Relaxed crystal structures

Ti2PN (P4/nmm), relaxed in r2SCAN+rVV10:
{"group": "P4/nmm", "origin": 2, "cell": {"a": 3.773, "c": 7.502}, "sites": [["Ti", "2a", 0.75, 0.25, 0], ["Ti", "2c", 0.25, 0.25, 0.3536], ["P", "2c", 0.25, 0.25, 0.6821], ["N", "2c", 0.25, 0.25, 0.0848]]}

Ti2PN (P63/mmc), relaxed in r2SCAN+rVV10:
{"group": "P6_3/mmc", "cell": {"a": 3.147, "c": 11.252}, "sites": [["Ti", "4f", "1/3", "2/3", 0.099], ["P", "2d", "1/3", "2/3", 0.75], ["N", "2a", 0, 0, 0]]}

Ti2PN (R-3m), relaxed in r2SCAN+rVV10:
{"group": "R-3m", "cell": {"a": 3.172, "c": 16.822}, "sites": [["Ti", "6c", 0, 0, 0.2686], ["P", "3b", 0, 0, 0.5], ["N", "3a", 0, 0, 0]]}

Ti2PN (Pbcm), relaxed in r2SCAN+rVV10:
{"group": "Pbcm", "cell": {"a": 28.76, "b": 5.977, "c": 5.962}, "sites": [["N", "4c", 0.0011, 0.25, 0], ["Ti", "4d", 0.0007, -0.0026, 0.25], ["Ti", "4c", 0.0757, 0.25, 0], ["Ti", "4c", 0.9274, 0.25, 0], ["N", "4d", 0.0744, 0.0011, 0.25], ["N", "4d", 0.0729, 0.4999, 0.25], ["N", "4c", 0.1511, 0.25, 0], ["N", "4c", 0.8564, 0.25, 0], ["Ti", "4d", 0.1447, -0.0123, 0.25], ["Ti", "4d", 0.1468, 0.5054, 0.25], ["Ti", "4c", 0.2238, 0.25, 0], ["P", "4d", 0.2305, 0.5769, 0.25], ["Ti", "4c", 0.7126, 0.25, 0], ["P", "4d", 0.2853, 0.0869, 0.25], ["Ti", "4c", 0.347, 0.25, 0], ["P", "4d", 0.3484, 0.584, 0.25], ["Ti", "4c", 0.5913, 0.25, 0], ["P", "4d", 0.4084, 0.0856, 0.25], ["Ti", "4c", 0.4695, 0.25, 0], ["P", "4d", 0.4696, 0.5846, 0.25]]}

Ti2PN (Pnma), relaxed in r2SCAN+rVV10:
{"group": "Pnma", "cell": {"a": 5.616, "b": 3.346, "c": 10.811}, "sites": [["P", "4c", 0.0958, 0.25, 0.1383], ["N", "4c", 0.4219, 0.25, 0.895], ["Ti", "4c", 0.1692, 0.25, 0.7606], ["Ti", "4c", 0.7095, 0.25, 0.0124]]}

Ti2PN (P63/mmc), relaxed in r2SCAN+rVV10:
{"group": "P6_3/mmc", "cell": {"a": 3.144, "c": 22.61}, "sites": [["Ti", "2a", 0, 0, 0], ["N", "4f", "1/3", "2/3", 0.0532], ["Ti", "4f", "2/3", "1/3", 0.1007], ["P", "4e", 0, 0, 0.1761], ["Ti", "2d", "2/3", "1/3", 0.25]]}

Ti2PN (Pbam), relaxed in r2SCAN+rVV10:
{"group": "Pbam", "cell": {"a": 5.759, "b": 16.023, "c": 3.28}, "sites": [["N", "2a", 0, 0, 0], ["N", "4h", 0.144, 0.1524, 0.5], ["Ti", "4g", 0.2732, 0.0848, 0], ["Ti", "4h", 0.8691, 0.0727, 0.5], ["Ti", "4h", 0.3895, 0.2415, 0.5], ["P", "4g", 0.6642, 0.1742, 0], ["P", "2d", 0, 0.5, 0.5]]}
